Relaxed point defects in CaAl2Sb2O7 (R-3c)

Each is one defect in a periodic cell, named by the atoms that it adds and removes. Nearby atoms may have rearranged, and its site needn't be the most stable one. Unless it was free, the lattice is the bulk crystal's, which may come from another functional.

Al in place of one O atom (Al17Ca8O55Sb16, charge +4, atomic moments summing to 0.4 μB), loosely relaxed in r2SCAN:
96
Lattice="-10.6065 0 0 -5.3033 -9.1855 0 -5.3033 -3.0618 14.7774" pbc="T T T"
Ca -2.828 -4.554 0.126
O -9.285 -6.404 1.314
O -6.323 -1.814 1.34
O -13.953 -9.208 1.448
O -8.662 -9.223 1.393
O -6.389 -7.435 1.37
O -5.898 -4.578 1.419
O -8.919 -2.94 1.438
O -11.563 -1.707 1.362
O -11.24 -4.688 1.463
O -3.602 -2.853 1.498
O -14.312 -6.31 1.613
Al -8.071 -7.648 1.875
Al -10.601 -3.067 1.953
Al -5.264 -3.051 2.018
O -11.697 -7.493 2.109
Al -13.428 -7.701 2.199
Sb -7.935 -1.578 2.434
Sb -5.444 -6.13 2.505
Sb -2.574 -1.486 2.46
Sb -10.619 -6.036 2.797
O -8.017 -7.543 3.621
O -5.366 -2.999 3.72
O -10.672 -2.918 3.706
O -13.946 -7.94 3.921
Sb -15.756 -9.162 4.501
Sb -10.601 -9.203 4.882
Sb -7.999 -4.569 4.937
Sb -13.278 -4.662 4.974
Al -7.909 -7.671 5.354
Al -10.645 -2.991 5.447
Al -5.325 -3.044 5.419
Al -13.388 -7.712 5.595
O -11.66 -7.812 5.833
O -8.928 -8.997 5.915
O -6.175 -7.997 5.919
O -8.557 -6.146 5.979
O -11.604 -4.389 5.956
O -6.368 -4.326 6.019
O -3.674 -3.316 5.984
O -8.984 -3.229 6.002
O -5.899 -1.494 6.045
O -14.449 -9.08 6.145
O -13.972 -6.138 6.096
O -11.212 -1.384 6.051
Al -15.966 -9.239 7.235
Ca -10.569 -6.113 7.329
Ca -2.915 -1.606 7.345
Ca -5.349 -5.864 7.407
Ca -7.772 -1.73 7.421
O -17.399 -9.056 8.546
O -15.297 -10.509 8.616
O -12.282 -8.987 8.635
O -15.096 -7.946 8.59
O -12.257 -3.237 8.571
O -9.594 -7.89 8.713
O -12.619 -6.14 8.744
O -7.334 -6.127 8.661
O -9.619 -4.355 8.822
O -9.948 -10.743 8.908
O -14.942 -4.409 8.903
O -6.949 -3.252 8.963
Al -10.649 -9.183 9.339
Al -13.228 -4.556 9.282
Al -7.959 -4.627 9.407
Al -15.933 -9.16 9.679
Sb -13.312 -7.702 9.681
Sb -7.915 -7.673 9.683
Sb -10.698 -2.988 9.714
Sb -5.281 -3.068 10.018
O -10.824 -9.078 11.043
O -12.976 -4.294 10.964
O -7.843 -4.928 11.091
Sb -10.483 -6.119 12.182
Sb -13.409 -10.638 12.507
Sb -15.809 -6.385 12.529
Sb -18.202 -10.47 12.677
Al -13.18 -4.483 12.674
Al -10.598 -9.19 12.759
Al -7.824 -4.668 12.806
O -12.177 -5.861 13.156
O -14.843 -4.8 13.212
O -9.472 -10.45 13.313
O -9.923 -7.641 13.307
O -9.516 -4.825 13.311
O -7.233 -3.061 13.266
O -12.235 -9.378 13.445
O -6.862 -6.007 13.492
O -12.517 -3.03 13.453
O -14.945 -10.578 13.725
O -15.027 -7.686 13.781
O -17.396 -9.39 14.126
Al -15.67 -9.142 14.529
Ca -12.911 -7.377 14.694
Ca -15.859 -3.042 14.683
Ca -10.548 -3.338 14.752

Al in place of one O atom (Al17Ca8O55Sb16, charge -2, atomic moments summing to 0.6 μB), loosely relaxed in r2SCAN:
96
Lattice="-10.6065 0 0 -5.3033 -9.1855 0 -5.3033 -3.0618 14.7774" pbc="T T T"
Ca -13.302 -4.673 0.033
Ca -8.014 -4.608 0.006
Ca -10.619 -9.19 0.07
O -5.991 -4.589 1.123
O -14.369 -6.448 1.151
O -8.567 -9.152 1.33
O -13.993 -9.231 1.445
O -11.667 -7.475 1.381
O -8.961 -6.319 1.437
O -11.31 -4.624 1.404
O -8.972 -2.894 1.39
O -3.672 -2.906 1.412
O -11.626 -1.73 1.361
O -6.311 -1.731 1.403
Al -5.489 -6.234 1.549
Al -7.809 -7.602 1.947
Al -5.358 -3.163 1.921
Al -13.367 -7.644 1.959
Al -10.641 -3.079 1.965
Sb -2.683 -1.507 2.421
Sb -10.644 -6.167 2.462
Sb -7.968 -1.571 2.478
O -7.96 -7.884 3.676
O -13.181 -7.626 3.687
O -5.505 -3.122 3.662
O -10.661 -3.001 3.672
Sb -5.378 -5.969 4.102
Sb -10.526 -9.142 4.857
Sb -13.318 -4.672 4.923
Sb -7.926 -4.583 4.924
Sb -15.893 -9.141 4.966
Al -13.184 -7.665 5.429
Al -7.921 -7.667 5.409
Al -10.646 -3.051 5.4
Al -5.355 -3.02 5.404
O -11.492 -7.816 5.919
O -8.661 -6.148 5.93
O -3.672 -3.214 5.91
O -5.963 -1.435 5.894
O -14.185 -9.024 5.97
O -8.931 -9.015 5.987
O -11.624 -4.372 6.01
O -9.017 -3.219 6.007
O -11.307 -1.514 5.969
O -6.35 -7.981 6.171
O -13.662 -6.159 6.215
O -6.492 -4.075 6.248
Ca -10.644 -6.061 7.285
Ca -5.29 -6.069 7.295
Ca -7.908 -1.659 7.273
Ca -13.23 -1.538 7.289
O -9.922 -10.727 8.717
O -12.285 -9.003 8.689
O -15.204 -10.705 8.76
O -17.598 -9.053 8.827
O -14.943 -7.792 8.786
O -9.621 -7.808 8.753
O -7.239 -6.123 8.79
O -14.91 -4.419 8.784
O -9.595 -4.418 8.8
O -12.263 -3.233 8.801
O -12.512 -6.127 8.883
O -6.977 -3.193 8.951
Al -10.615 -9.185 9.235
Al -15.906 -9.18 9.315
Al -13.242 -4.597 9.355
Al -7.936 -4.608 9.383
Sb -13.251 -7.698 9.798
Sb -7.964 -7.655 9.801
Sb -10.579 -3.043 9.8
Sb -5.239 -3.035 9.84
O -10.658 -9.236 10.967
O -15.874 -9.214 11.051
O -7.991 -4.708 11.111
O -13.292 -4.548 11.084
Sb -18.559 -10.782 12.291
Sb -13.275 -10.772 12.308
Sb -15.951 -6.175 12.317
Sb -10.616 -6.139 12.293
Al -10.62 -9.228 12.687
Al -15.922 -9.232 12.774
Al -13.274 -4.631 12.802
Al -7.978 -4.648 12.835
O -9.674 -10.622 13.238
O -9.895 -7.712 13.241
O -17.597 -9.398 13.314
O -12.277 -9.389 13.299
O -15.258 -7.697 13.348
O -12.299 -6.006 13.317
O -7.26 -3.113 13.34
O -14.938 -10.584 13.355
O -6.983 -6.001 13.394
O -14.945 -4.829 13.356
O -9.65 -4.808 13.388
O -12.61 -3.1 13.395
Ca -15.882 -3.16 14.751

Al in place of one Ca atom (Al17Ca7O56Sb16, charge +1), loosely relaxed in r2SCAN:
96
Lattice="-10.6065 0 0 -5.3033 -9.1855 0 -5.3033 -3.0618 14.7774" pbc="T T T"
O -14.187 -9.148 1.185
O -6.194 -7.713 1.187
O -11.431 -1.508 1.184
O -8.665 -9.201 1.342
O -11.631 -7.481 1.345
O -14.24 -6.267 1.342
O -8.912 -6.332 1.341
O -11.269 -4.553 1.34
O -8.908 -2.905 1.344
O -5.972 -4.62 1.383
O -3.613 -2.863 1.39
O -6.314 -1.699 1.385
Al -13.32 -7.679 1.848
Al -7.901 -7.698 1.847
Al -10.592 -2.994 1.846
Al -5.301 -3.061 1.963
Sb -5.317 -6.219 2.339
Sb -8.028 -1.467 2.336
Sb -2.555 -1.492 2.339
Sb -10.602 -6.12 2.362
O -13.339 -7.77 3.577
O -7.814 -7.667 3.576
O -10.665 -2.932 3.575
O -5.307 -3.063 3.683
Sb -15.914 -9.188 4.919
Sb -10.608 -9.201 4.898
Sb -13.276 -4.59 4.898
Sb -7.95 -4.588 4.9
Al -13.271 -7.682 5.319
Al -7.929 -7.653 5.319
Al -10.625 -3.041 5.318
Al -5.307 -3.063 5.414
O -14.237 -9.027 5.946
O -8.92 -9.007 5.891
O -11.599 -7.818 5.893
O -13.948 -6.148 5.894
O -8.651 -6.139 5.892
O -11.579 -4.423 5.886
O -8.959 -3.224 5.896
O -11.309 -1.534 5.948
O -6.283 -7.818 5.95
O -6.306 -4.416 5.97
O -3.637 -3.253 5.973
O -5.978 -1.523 5.972
Ca -10.606 -6.124 7.385
Ca -5.303 -6.124 7.386
Ca -7.955 -1.531 7.386
Ca -2.651 -1.531 7.386
O -15.234 -10.725 8.8
O -9.904 -10.714 8.824
O -17.575 -8.995 8.8
O -14.906 -7.832 8.802
O -14.93 -4.431 8.822
O -6.976 -3.221 8.826
O -12.254 -9.024 8.875
O -9.634 -7.826 8.884
O -12.561 -6.109 8.879
O -7.263 -6.101 8.878
O -9.613 -4.431 8.878
O -12.292 -3.241 8.879
Al -15.904 -9.185 9.359
Al -10.588 -9.208 9.453
Al -13.283 -4.595 9.452
Al -7.941 -4.567 9.452
Sb -13.262 -7.66 9.873
Sb -7.937 -7.659 9.873
Sb -5.298 -3.061 9.852
Sb -10.604 -3.048 9.872
O -15.903 -9.186 11.089
O -10.546 -9.315 11.196
O -13.398 -4.582 11.194
O -7.873 -4.478 11.195
Sb -18.655 -10.757 12.434
Sb -13.181 -10.782 12.434
Sb -10.607 -6.129 12.41
Sb -15.894 -6.032 12.434
Al -15.909 -9.189 12.81
Al -10.618 -9.256 12.925
Al -13.31 -4.551 12.924
Al -7.89 -4.572 12.924
O -14.895 -10.551 13.387
O -17.597 -9.387 13.383
O -12.301 -9.344 13.428
O -9.942 -7.696 13.432
O -15.238 -7.63 13.39
O -6.972 -5.985 13.429
O -12.299 -5.917 13.429
O -9.579 -4.769 13.429
O -12.545 -3.049 13.429
O -9.78 -10.742 13.586
O -15.016 -4.537 13.585
O -7.024 -3.102 13.586
Ca -13.256 -7.655 14.774
Ca -7.954 -7.656 14.775
Ca -10.606 -3.062 14.774
Al -5.304 -3.064 14.774

Sb in place of one O atom (Al16Ca8O55Sb17, charge +1, atomic moments summing to 1.1 μB), loosely relaxed in r2SCAN:
96
Lattice="-10.6065 0 0 -5.3033 -9.1855 0 -5.3033 -3.0618 14.7774" pbc="T T T"
Ca -10.604 -0.008 0.016
Ca -2.762 -4.561 0.108
Ca -7.855 -4.538 0.096
Ca -5.299 -0.124 0.105
O -13.936 -9.215 1.423
O -6.276 -7.479 1.432
O -5.908 -4.625 1.368
O -3.648 -2.828 1.39
O -6.343 -1.772 1.366
O -11.604 -1.709 1.425
O -8.653 -9.181 1.502
O -14.222 -6.302 1.517
O -8.945 -2.927 1.504
O -8.931 -6.266 1.614
O -11.343 -4.611 1.63
O -11.571 -7.536 1.674
Al -5.303 -3.072 1.921
Al -7.93 -7.665 2.04
Al -10.619 -3.046 2.042
Al -13.291 -7.694 2.062
Sb -5.31 -6.124 2.488
Sb -7.947 -1.548 2.476
Sb -2.649 -1.54 2.484
Sb -10.601 -6.125 2.643
O -5.329 -3.071 3.629
O -13.562 -7.831 3.784
O -7.731 -7.772 3.767
O -10.614 -2.8 3.769
Sb -15.904 -9.199 4.61
Sb -10.614 -9.149 4.912
Sb -13.223 -4.637 4.918
Sb -8.016 -4.64 4.923
Al -5.316 -3.074 5.327
Al -13.374 -7.725 5.512
Al -7.863 -7.727 5.497
Al -10.611 -2.96 5.5
O -6.348 -4.366 5.93
O -3.676 -3.322 5.921
O -5.914 -1.532 5.932
O -14.417 -9.124 5.992
O -8.964 -9.026 5.961
O -11.672 -7.864 5.967
O -6.129 -7.941 5.971
O -8.582 -6.189 5.998
O -13.936 -6.121 5.982
O -11.589 -4.354 5.979
O -8.943 -3.271 5.979
O -11.289 -1.355 5.981
Al -15.915 -9.202 7.431
Ca -10.614 -6.134 7.41
Ca -5.277 -5.852 7.365
Ca -7.738 -1.729 7.365
Ca -2.924 -1.652 7.357
O -15.201 -10.718 8.194
O -17.594 -9.053 8.176
O -14.96 -7.819 8.188
O -12.337 -9.038 8.7
O -9.641 -7.883 8.741
O -7.237 -6.174 8.715
O -12.264 -3.201 8.701
O -12.615 -6.112 8.757
O -9.588 -4.42 8.758
O -10.011 -10.72 8.883
O -14.885 -4.361 8.878
O -6.941 -3.326 8.894
Al -10.696 -9.156 9.388
Al -7.957 -4.696 9.406
Al -13.191 -4.558 9.391
Sb -7.799 -7.871 9.533
Sb -13.525 -7.716 9.539
Sb -10.526 -2.831 9.541
Sb -5.304 -3.073 9.97
Sb -15.926 -9.194 10.94
O -10.807 -9.174 11.103
O -7.882 -4.78 11.12
O -13.16 -4.433 11.104
Sb -10.605 -6.135 12.269
Sb -18.498 -10.657 12.535
Sb -13.353 -10.721 12.53
Sb -15.881 -6.224 12.535
Al -10.653 -9.19 12.819
Al -7.943 -4.652 12.836
Al -13.233 -4.571 12.82
O -9.923 -7.66 13.336
O -12.275 -5.975 13.324
O -9.635 -4.785 13.349
O -9.657 -10.534 13.41
O -14.894 -4.76 13.415
O -7.272 -3.116 13.42
O -12.296 -9.369 13.47
Al -15.907 -9.195 13.543
O -6.973 -5.993 13.481
O -12.556 -3.064 13.475
O -14.857 -10.569 13.827
O -17.617 -9.438 13.844
O -15.252 -7.597 13.835

Sb in place of one O atom (Al16Ca8O55Sb17, charge +3, atomic moments summing to 1.2 μB), relaxed in r2SCAN:
96
Lattice="-10.6065 0 0 -5.3033 -9.1855 0 -5.3033 -3.0618 14.7774" pbc="T T T"
Ca -2.921 -4.471 0.027
Ca -7.652 -4.387 0.009
Ca -5.182 -0.268 0.06
O -13.879 -9.175 1.389
O -6.291 -7.443 1.417
O -14.203 -6.316 1.431
O -11.176 -4.753 1.43
O -5.802 -4.601 1.374
O -3.62 -2.777 1.449
O -6.32 -1.774 1.409
O -11.54 -1.731 1.388
O -8.589 -9.17 1.462
O -11.465 -7.367 1.505
O -9.079 -6.273 1.464
O -8.893 -2.922 1.476
Al -10.58 -3.113 1.933
Al -13.192 -7.652 1.968
Al -7.961 -7.61 1.968
Al -5.266 -3.048 2.003
Sb -5.253 -6.139 2.467
Sb -7.956 -1.517 2.47
Sb -2.557 -1.493 2.482
Sb -10.585 -6.114 2.789
O -13.257 -7.737 3.705
O -7.912 -7.579 3.705
O -10.72 -3.097 3.669
O -5.333 -3.09 3.694
Sb -15.94 -9.214 4.597
Sb -10.645 -9.189 4.916
Sb -13.289 -4.669 4.92
Sb -8.045 -4.668 4.908
Al -13.325 -7.728 5.443
Al -7.947 -7.715 5.441
Al -10.664 -3.053 5.407
Al -5.356 -3.1 5.387
O -14.44 -9.077 5.917
O -8.955 -9.078 5.902
O -6.227 -8.014 5.937
O -8.998 -3.28 5.915
O -11.261 -1.417 5.912
O -11.654 -7.885 5.998
O -13.968 -6.178 5.974
O -8.654 -6.192 6
O -11.641 -4.415 5.967
O -6.416 -4.378 5.965
O -3.733 -3.401 5.992
O -5.93 -1.547 5.98
Ca -7.797 -1.8 7.334
Al -15.993 -9.241 7.438
Ca -10.661 -6.134 7.406
Ca -5.3 -5.846 7.369
Ca -2.988 -1.701 7.364
O -15.227 -10.686 8.247
O -17.624 -9.157 8.24
O -15.102 -7.856 8.225
O -12.396 -9.062 8.617
O -12.282 -3.311 8.632
O -9.683 -7.909 8.699
O -7.3 -6.208 8.652
O -9.615 -4.42 8.784
O -10.038 -10.74 8.917
O -14.948 -4.396 8.943
O -6.972 -3.337 8.889
O -12.727 -6.205 8.958
Al -10.757 -9.173 9.33
Al -7.967 -4.72 9.384
Al -13.259 -4.567 9.446
Sb -13.626 -7.857 9.501
Sb -7.859 -7.882 9.488
Sb -10.592 -2.86 9.517
Sb -5.365 -3.081 10.011
O -10.99 -9.1 11.031
Sb -15.962 -9.131 11.082
O -7.82 -4.869 11.09
O -13.162 -4.219 11.125
Sb -10.568 -6.079 12.154
Sb -13.461 -10.635 12.645
Sb -18.221 -10.5 12.672
Al -10.646 -9.179 12.712
Sb -15.787 -6.32 12.668
Al -7.861 -4.654 12.795
Al -13.213 -4.461 12.825
O -9.495 -10.455 13.213
O -9.948 -7.631 13.214
O -12.215 -5.867 13.236
O -9.555 -4.824 13.296
O -7.291 -3.074 13.379
O -12.224 -9.394 13.524
O -6.902 -5.975 13.525
O -14.845 -4.758 13.457
O -12.491 -2.988 13.544
O -14.972 -10.53 13.916
O -15.088 -7.687 13.907
O -17.482 -9.232 13.956
Al -15.829 -9.132 14.721
Ca -10.584 -12.21 14.757

Sb in place of one O atom (Al16Ca8O55Sb17, charge +5), loosely relaxed in r2SCAN:
96
Lattice="-10.6065 0 0 -5.3033 -9.1855 0 -5.3033 -3.0618 14.7774" pbc="T T T"
Ca -7.785 -4.387 0.005
Ca -15.86 -9.201 0.108
Al -10.651 -6.053 0.113
Ca -2.941 -4.525 0.088
O -9.145 -6.247 1.212
O -8.694 -9.179 1.262
O -11.213 -4.744 1.329
O -5.889 -4.651 1.335
O -13.853 -9.175 1.416
O -11.48 -7.318 1.418
O -9.014 -2.88 1.383
O -3.698 -2.803 1.406
O -6.391 -1.827 1.362
O -11.63 -1.737 1.424
O -14.233 -6.33 1.468
O -6.358 -7.516 1.557
Al -8.089 -7.613 1.775
Al -13.204 -7.647 2.026
Al -10.67 -3.129 1.954
Al -5.343 -3.096 1.976
Sb -2.693 -1.452 2.41
Sb -5.297 -6.124 2.506
Sb -8.007 -1.567 2.466
Sb -10.453 -6.174 2.858
O -8.646 -7.389 3.451
O -10.706 -3.147 3.699
O -5.416 -3.146 3.672
O -13.272 -7.765 3.756
Sb -15.931 -9.282 4.575
Sb -10.757 -9.207 4.895
Sb -13.195 -4.665 4.91
Sb -7.962 -4.569 4.969
Al -8.128 -7.633 5.176
O -6.393 -7.829 5.29
Al -5.284 -3.1 5.372
Al -13.362 -7.681 5.502
Al -10.62 -3.06 5.454
O -9.005 -9.027 5.763
O -3.617 -3.301 5.875
O -14.574 -8.934 6.034
O -11.687 -7.893 6.035
O -13.97 -6.112 5.986
O -8.653 -6.138 5.951
O -11.579 -4.435 6.011
O -8.95 -3.23 5.993
O -5.892 -1.571 5.994
O -11.206 -1.415 5.988
O -6.35 -4.328 6.065
Ca -2.853 -1.604 7.232
Ca -5.256 -5.896 7.387
Ca -10.566 -6.173 7.46
Ca -7.609 -1.868 7.48
Al -15.71 -9.322 7.565
O -17.428 -9.026 8.035
O -15.027 -10.722 8.408
O -14.986 -7.871 8.4
O -12.117 -3.263 8.643
O -12.246 -9.057 8.731
O -7.19 -6.179 8.794
O -14.806 -4.39 8.84
O -9.879 -10.721 8.877
O -9.502 -7.921 8.866
O -12.555 -6.198 8.879
O -6.836 -3.327 9.077
O -9.483 -4.411 9.174
Al -13.111 -4.577 9.327
Al -10.611 -9.197 9.423
Sb -7.625 -7.953 9.471
Sb -13.452 -7.798 9.609
Al -7.79 -4.717 9.593
Sb -10.522 -2.811 9.671
Sb -5.106 -3.068 9.987
O -13.098 -4.302 11.041
O -10.842 -9.316 11.147
O -7.376 -4.903 11.323
Sb -15.897 -9.151 12.149
Sb -10.656 -6.113 12.13
Sb -16.197 -6.054 12.32
Sb -18.612 -10.75 12.469
Sb -13.214 -10.69 12.484
Al -13.327 -4.588 12.717
Al -10.65 -9.149 12.851
Al -7.955 -4.612 12.971
O -12.308 -5.939 13.208
O -15.043 -4.748 13.19
O -9.686 -4.71 13.162
O -9.957 -7.585 13.258
O -9.623 -10.457 13.488
O -15.072 -10.439 13.518
O -12.28 -9.367 13.549
O -12.72 -3.092 13.495
O -7.3 -3.045 13.478
O -17.406 -9.342 13.555
O -15.306 -7.864 13.567
O -7.013 -5.96 13.647
Ca -10.717 -3.333 14.768

Sb in place of one O atom (Al16Ca8O55Sb17, charge -1), loosely relaxed in r2SCAN:
96
Lattice="-10.6065 0 0 -5.3033 -9.1855 0 -5.3033 -3.0618 14.7774" pbc="T T T"
Ca -7.856 -4.532 0.05
Ca -2.816 -4.551 0.052
Ca -5.309 -0.163 0.056
O -13.946 -9.197 1.411
O -6.317 -7.475 1.41
O -5.938 -4.622 1.418
O -3.674 -2.829 1.413
O -6.35 -1.762 1.432
O -11.61 -1.731 1.417
O -8.663 -9.19 1.464
O -11.535 -7.533 1.503
O -14.249 -6.31 1.468
O -8.958 -6.226 1.513
O -11.382 -4.651 1.499
O -8.96 -2.911 1.451
Al -13.242 -7.672 1.968
Al -7.988 -7.639 1.971
Al -10.64 -3.107 1.962
Al -5.32 -3.075 1.984
Sb -5.315 -6.161 2.48
Sb -8.006 -1.537 2.476
Sb -2.648 -1.525 2.475
Sb -10.629 -6.134 2.558
O -13.264 -7.696 3.696
O -7.949 -7.663 3.698
O -10.628 -3.086 3.691
O -5.301 -3.089 3.691
Sb -15.904 -9.2 4.832
Sb -10.589 -9.168 4.911
Sb -13.233 -4.627 4.913
Sb -7.981 -4.618 4.91
Al -13.272 -7.701 5.425
Al -7.912 -7.669 5.427
Al -5.3 -3.075 5.397
Al -10.62 -3.047 5.42
O -14.244 -9.109 5.894
O -8.922 -9.028 5.933
O -6.202 -7.799 5.884
O -13.939 -6.145 5.93
O -8.937 -3.237 5.921
O -11.357 -1.501 5.885
O -11.594 -7.851 5.97
O -8.617 -6.141 5.978
O -11.594 -4.415 5.978
O -6.334 -4.38 5.966
O -3.651 -3.314 5.964
O -5.918 -1.527 5.955
Ca -5.272 -5.975 7.336
Ca -7.82 -1.631 7.331
Ca -2.773 -1.609 7.337
Ca -10.599 -6.133 7.411
O -15.222 -10.803 8.323
O -17.633 -8.962 8.321
O -14.838 -7.801 8.332
Al -15.899 -9.191 8.535
O -12.319 -9.05 8.75
O -9.655 -7.869 8.722
O -12.569 -6.081 8.728
O -9.554 -4.449 8.708
O -9.951 -10.722 8.824
O -7.192 -6.155 8.75
O -14.888 -4.383 8.833
O -6.929 -3.275 8.839
O -12.253 -3.184 8.77
Al -10.654 -9.178 9.356
Al -7.924 -4.656 9.36
Al -13.201 -4.562 9.368
Sb -7.877 -7.758 9.689
Sb -13.372 -7.668 9.696
Sb -10.518 -2.961 9.689
Sb -5.282 -3.061 9.915
Sb -15.92 -9.213 11.077
O -10.737 -9.205 11.077
O -7.886 -4.717 11.082
O -13.185 -4.495 11.09
Sb -10.643 -6.146 12.25
Sb -13.413 -10.745 12.473
Sb -18.523 -10.632 12.472
Sb -15.885 -6.243 12.468
Al -10.684 -9.22 12.799
Al -7.938 -4.651 12.803
Al -13.264 -4.552 12.811
O -9.994 -7.67 13.335
O -12.279 -5.933 13.344
O -9.634 -4.817 13.315
O -9.688 -10.525 13.447
O -12.353 -9.349 13.389
O -7.004 -6.032 13.416
O -14.903 -4.758 13.433
O -12.545 -3.047 13.421
O -7.306 -3.136 13.459
Al -15.934 -9.198 13.612
O -14.873 -10.585 13.843
O -17.666 -9.425 13.83
O -15.267 -7.582 13.835
Ca -5.326 -3.074 14.755

Sb in place of one O atom (Al16Ca8O55Sb17, charge +2, atomic moments summing to 1.7 μB), relaxed in r2SCAN:
96
Lattice="-10.6065 0 0 -5.3033 -9.1855 0 -5.3033 -3.0618 14.7774" pbc="T T T"
Ca -2.93 -4.507 0.015
Ca -7.714 -4.407 0.005
Ca -5.246 -0.28 0.023
O -13.896 -9.18 1.397
O -6.315 -7.464 1.41
O -11.212 -4.763 1.436
O -5.865 -4.617 1.396
O -3.648 -2.806 1.434
O -11.576 -1.753 1.393
O -6.34 -1.782 1.418
O -8.637 -9.19 1.467
O -11.489 -7.373 1.494
O -14.223 -6.3 1.479
O -9.093 -6.283 1.471
O -8.922 -2.918 1.467
Al -10.604 -3.127 1.935
Al -13.213 -7.653 1.97
Al -7.987 -7.632 1.96
Al -5.292 -3.067 1.998
Sb -5.298 -6.157 2.477
Sb -7.978 -1.524 2.473
Sb -2.598 -1.516 2.475
Sb -10.6 -6.125 2.777
O -13.246 -7.759 3.707
O -7.917 -7.597 3.699
O -10.702 -3.106 3.674
O -5.322 -3.09 3.693
Sb -15.926 -9.208 4.61
Sb -10.632 -9.166 4.912
Sb -13.257 -4.637 4.912
Sb -8.008 -4.64 4.912
Al -13.318 -7.707 5.445
Al -7.927 -7.699 5.438
Al -5.327 -3.081 5.389
Al -10.636 -3.044 5.415
O -14.427 -9.058 5.931
O -8.949 -9.049 5.911
O -6.205 -7.989 5.93
O -13.979 -6.151 5.925
O -8.962 -3.251 5.912
O -11.253 -1.412 5.902
O -11.645 -7.869 5.993
O -8.62 -6.17 5.993
O -11.616 -4.404 5.974
O -6.378 -4.364 5.973
O -3.692 -3.354 5.976
O -5.919 -1.53 5.965
Ca -10.625 -6.137 7.42
Ca -5.27 -5.847 7.381
Ca -7.758 -1.746 7.37
Ca -2.939 -1.651 7.367
Al -15.927 -9.192 7.485
O -15.2 -10.68 8.228
O -17.577 -9.099 8.239
O -15.011 -7.821 8.243
O -12.259 -3.214 8.649
O -12.346 -9.03 8.66
O -9.64 -7.903 8.742
O -7.264 -6.187 8.667
O -12.64 -6.111 8.756
O -9.586 -4.404 8.754
O -10.015 -10.733 8.887
O -14.903 -4.367 8.895
O -6.943 -3.32 8.894
Al -10.714 -9.173 9.367
Al -7.949 -4.701 9.381
Al -13.203 -4.543 9.375
Sb -7.808 -7.86 9.533
Sb -13.517 -7.724 9.536
Sb -10.548 -2.837 9.527
Sb -5.316 -3.073 9.991
Sb -15.913 -9.197 11.083
O -10.889 -9.193 11.077
O -7.832 -4.839 11.09
O -13.129 -4.347 11.08
Sb -10.597 -6.122 12.173
Sb -13.5 -10.67 12.635
Sb -18.383 -10.534 12.635
Sb -15.826 -6.357 12.627
Al -10.692 -9.218 12.783
Al -7.882 -4.664 12.798
Al -13.233 -4.5 12.788
O -9.996 -7.657 13.265
O -12.231 -5.887 13.263
O -9.58 -4.843 13.289
O -9.614 -10.483 13.412
O -14.869 -4.794 13.415
O -7.315 -3.096 13.414
O -12.317 -9.371 13.505
O -6.936 -6.002 13.508
O -12.541 -3.02 13.505
O -14.987 -10.556 13.935
O -17.549 -9.297 13.935
O -15.157 -7.702 13.913
Al -15.898 -9.17 14.678
Ca -5.294 -3.059 14.744

Sb in place of one O atom (Al16Ca8O55Sb17, charge +4, atomic moments summing to 0.6 μB), loosely relaxed in r2SCAN:
96
Lattice="-10.6065 0 0 -5.3033 -9.1855 0 -5.3033 -3.0618 14.7774" pbc="T T T"
Al -10.71 -6.083 0.016
Ca -2.982 -4.598 0.09
Ca -10.537 -0.015 0.07
O -9.183 -6.301 1.146
O -8.735 -9.219 1.294
O -11.193 -4.763 1.316
O -13.862 -9.192 1.432
O -5.925 -4.664 1.354
O -9.007 -2.903 1.365
O -3.694 -2.843 1.421
O -6.381 -1.835 1.384
O -11.629 -1.748 1.406
O -6.384 -7.536 1.52
O -11.498 -7.371 1.537
O -14.274 -6.352 1.544
Al -8.115 -7.644 1.743
Al -10.668 -3.141 1.926
Al -5.343 -3.117 1.983
Al -13.231 -7.668 2.078
Sb -2.686 -1.484 2.409
Sb -5.362 -6.153 2.522
Sb -8.012 -1.592 2.461
Sb -10.456 -6.157 2.804
O -8.609 -7.377 3.427
O -5.389 -3.163 3.684
O -10.7 -3.145 3.674
O -13.367 -7.822 3.806
Sb -15.904 -9.273 4.597
Sb -10.764 -9.174 4.877
Sb -13.21 -4.648 4.917
Sb -7.942 -4.549 4.955
Al -8.114 -7.622 5.144
O -6.384 -7.83 5.294
Al -10.621 -3.053 5.426
Al -5.28 -3.071 5.382
Al -13.377 -7.665 5.542
O -9.007 -9.005 5.741
O -8.629 -6.124 5.925
O -3.614 -3.274 5.892
O -11.682 -7.851 6.018
O -13.992 -6.09 5.995
O -11.584 -4.42 5.999
O -8.955 -3.225 5.98
O -5.912 -1.539 5.973
O -11.215 -1.423 5.97
O -14.579 -8.918 6.095
O -6.35 -4.291 6.083
Ca -2.82 -1.562 7.228
Ca -10.527 -6.14 7.428
Ca -5.26 -5.85 7.429
Ca -7.61 -1.869 7.487
Al -15.681 -9.262 7.621
O -17.404 -8.986 8.049
O -15.016 -10.687 8.424
O -14.966 -7.816 8.457
O -12.114 -3.201 8.644
O -12.244 -9.026 8.686
O -9.881 -10.708 8.844
O -9.501 -7.904 8.791
O -12.518 -6.136 8.766
O -7.206 -6.142 8.786
O -14.787 -4.356 8.854
O -9.476 -4.368 9.145
O -6.817 -3.313 9.088
Al -13.083 -4.546 9.306
Al -10.604 -9.174 9.373
Sb -7.647 -7.914 9.476
Sb -13.373 -7.713 9.599
Al -7.794 -4.688 9.616
Sb -10.516 -2.785 9.68
Sb -5.089 -3.031 10
O -13.022 -4.379 11.024
O -10.831 -9.252 11.09
O -7.429 -4.89 11.333
Sb -15.617 -9.181 11.914
Sb -10.674 -6.124 12.15
Sb -16.161 -6.156 12.371
Sb -13.223 -10.797 12.488
Sb -18.482 -10.603 12.61
Al -13.319 -4.564 12.704
Al -10.667 -9.181 12.802
Al -7.949 -4.668 13
O -12.317 -5.927 13.234
O -15.027 -4.794 13.193
O -9.685 -4.755 13.204
O -10.015 -7.614 13.276
O -15.135 -10.486 13.481
O -9.644 -10.468 13.458
O -12.306 -9.41 13.491
O -15.318 -7.891 13.505
O -12.712 -3.089 13.5
O -7.327 -3.112 13.586
O -7.011 -6.032 13.651
O -17.575 -9.374 13.898
Ca -13.101 -7.492 14.742
Ca -10.733 -3.343 14.762
